Relaxed structures: Zn3TlInSe6

In Zn3TlInSe6, every Tl atom was replaced by Sc, Ga or Bi. Each began in the structure of Zn3TlInSe6, and the atoms and the lattice relaxed within its symmetry.

Zn3TlInSe6 (R3), relaxed in r2SCAN (VASP):
{"group": "R3", "cell": {"a": 7.021, "c": 20.091}, "sites": [["In", "3a", 0, 0, 0.504], ["Se", "3a", 0, 0, 0.0462], ["Se", "3a", 0, 0, 0.3732], ["Se", "3a", 0, 0, 0.7026], ["Se", "9b", 0.0072, 0.2965, 0.2114], ["Tl", "3a", 0, 0, 0.8377], ["Zn", "9b", 0.0184, 0.3504, 0.6665]]}

Zn3TlInSe6 (R3), relaxed in HSE06 (VASP):
{"group": "R3", "cell": {"a": 7.05, "c": 20.146}, "sites": [["In", "3a", 0, 0, 0.4966], ["Se", "3a", 0, 0, 0.2962], ["Se", "3a", 0, 0, 0.6268], ["Se", "3a", 0, 0, 0.954], ["Se", "9b", 0.0394, 0.3662, 0.4557], ["Tl", "3a", 0, 0, 0.1619], ["Zn", "9b", 0.0022, 0.3167, 0]]}

Zn3ScInSe6 (R3), relaxed in PBEsol (VASP):
{"group": "R3", "cell": {"a": 6.968, "c": 19.568}, "sites": [["In", "3a", 0, 0, 0.4976], ["Sc", "3a", 0, 0, 0.1561], ["Se", "3a", 0, 0, 0.2908], ["Se", "3a", 0, 0, 0.6304], ["Se", "3a", 0, 0, 0.9529], ["Se", "9b", 0.0408, 0.3711, 0.4578], ["Zn", "9b", 0.0052, 0.3203, 0.0005]]}

Zn3ScInSe6 (R3), relaxed in HSE06 (VASP):
{"group": "R3", "cell": {"a": 7.057, "c": 19.975}, "sites": [["In", "3a", 0, 0, 0.4981], ["Sc", "3a", 0, 0, 0.1604], ["Se", "3a", 0, 0, 0.2923], ["Se", "3a", 0, 0, 0.6289], ["Se", "3a", 0, 0, 0.9537], ["Se", "9b", 0.0267, 0.3585, 0.4566], ["Zn", "9b", 0.004, 0.3182, 0.9999]]}

Zn3InGaSe6 (R3), relaxed in PBEsol (VASP):
{"group": "R3", "cell": {"a": 6.875, "c": 19.476}, "sites": [["Ga", "3a", 0, 0, 0.164], ["In", "3a", 0, 0, 0.4989], ["Se", "3a", 0, 0, 0.2912], ["Se", "3a", 0, 0, 0.6321], ["Se", "3a", 0, 0, 0.9437], ["Se", "9b", 0.0155, 0.3672, 0.4581], ["Zn", "9b", 0.006, 0.3106, 0.9995]]}

Zn3InGaSe6 (R3), relaxed in HSE06 (VASP):
{"group": "R3", "cell": {"a": 6.973, "c": 19.686}, "sites": [["Ga", "3a", 0, 0, 0.8364], ["In", "3a", 0, 0, 0.4999], ["Se", "3a", 0, 0, 0.0539], ["Se", "3a", 0, 0, 0.368], ["Se", "3a", 0, 0, 0.7104], ["Se", "9b", 0.0212, 0.3381, 0.8753], ["Zn", "9b", 0.028, 0.3546, 0.6676]]}

Zn3InBiSe6 (R3), relaxed in PBEsol (VASP):
{"group": "R3", "cell": {"a": 7.123, "c": 19.718}, "sites": [["Bi", "3a", 0, 0, 0.8663], ["In", "3a", 0, 0, 0.5071], ["Se", "3a", 0, 0, 0.015], ["Se", "3a", 0, 0, 0.3743], ["Se", "3a", 0, 0, 0.7122], ["Se", "9b", 0.0386, 0.286, 0.2092], ["Zn", "9b", 0.0205, 0.3401, 0.3316]]}

Zn3InBiSe6 (R3), relaxed in HSE06 (VASP):
{"group": "R3", "cell": {"a": 7.209, "c": 20.079}, "sites": [["Bi", "3a", 0, 0, 0.1323], ["In", "3a", 0, 0, 0.4941], ["Se", "3a", 0, 0, 0.2874], ["Se", "3a", 0, 0, 0.625], ["Se", "3a", 0, 0, 0.9894], ["Se", "9b", 0.0773, 0.3711, 0.4565], ["Zn", "9b", 0.009, 0.358, 0.0017]]}

Zn3InBiSe6 (R3), held on the lattice of Zn3TlInSe6, relaxed in r2SCAN (VASP):
{"group": "R3", "cell": {"a": 7.021, "c": 20.091}, "sites": [["Bi", "3a", 0, 0, 0.1576], ["In", "3a", 0, 0, 0.4939], ["Se", "3a", 0, 0, 0.2984], ["Se", "3a", 0, 0, 0.6246], ["Se", "3a", 0, 0, 0.9608], ["Se", "9b", 0.0721, 0.3774, 0.4544], ["Zn", "9b", 0.0113, 0.3423, 0.668]]}

Zn3InBiSe6 (R3), held on the lattice of Zn3TlInSe6, relaxed in PBEsol (VASP):
{"group": "R3", "cell": {"a": 6.949, "c": 19.913}, "sites": [["Bi", "3a", 0, 0, 0.1587], ["In", "3a", 0, 0, 0.4924], ["Se", "3a", 0, 0, 0.3001], ["Se", "3a", 0, 0, 0.6242], ["Se", "3a", 0, 0, 0.9576], ["Se", "9b", 0.0785, 0.3863, 0.455], ["Zn", "9b", 0.014, 0.343, 0.6683]]}
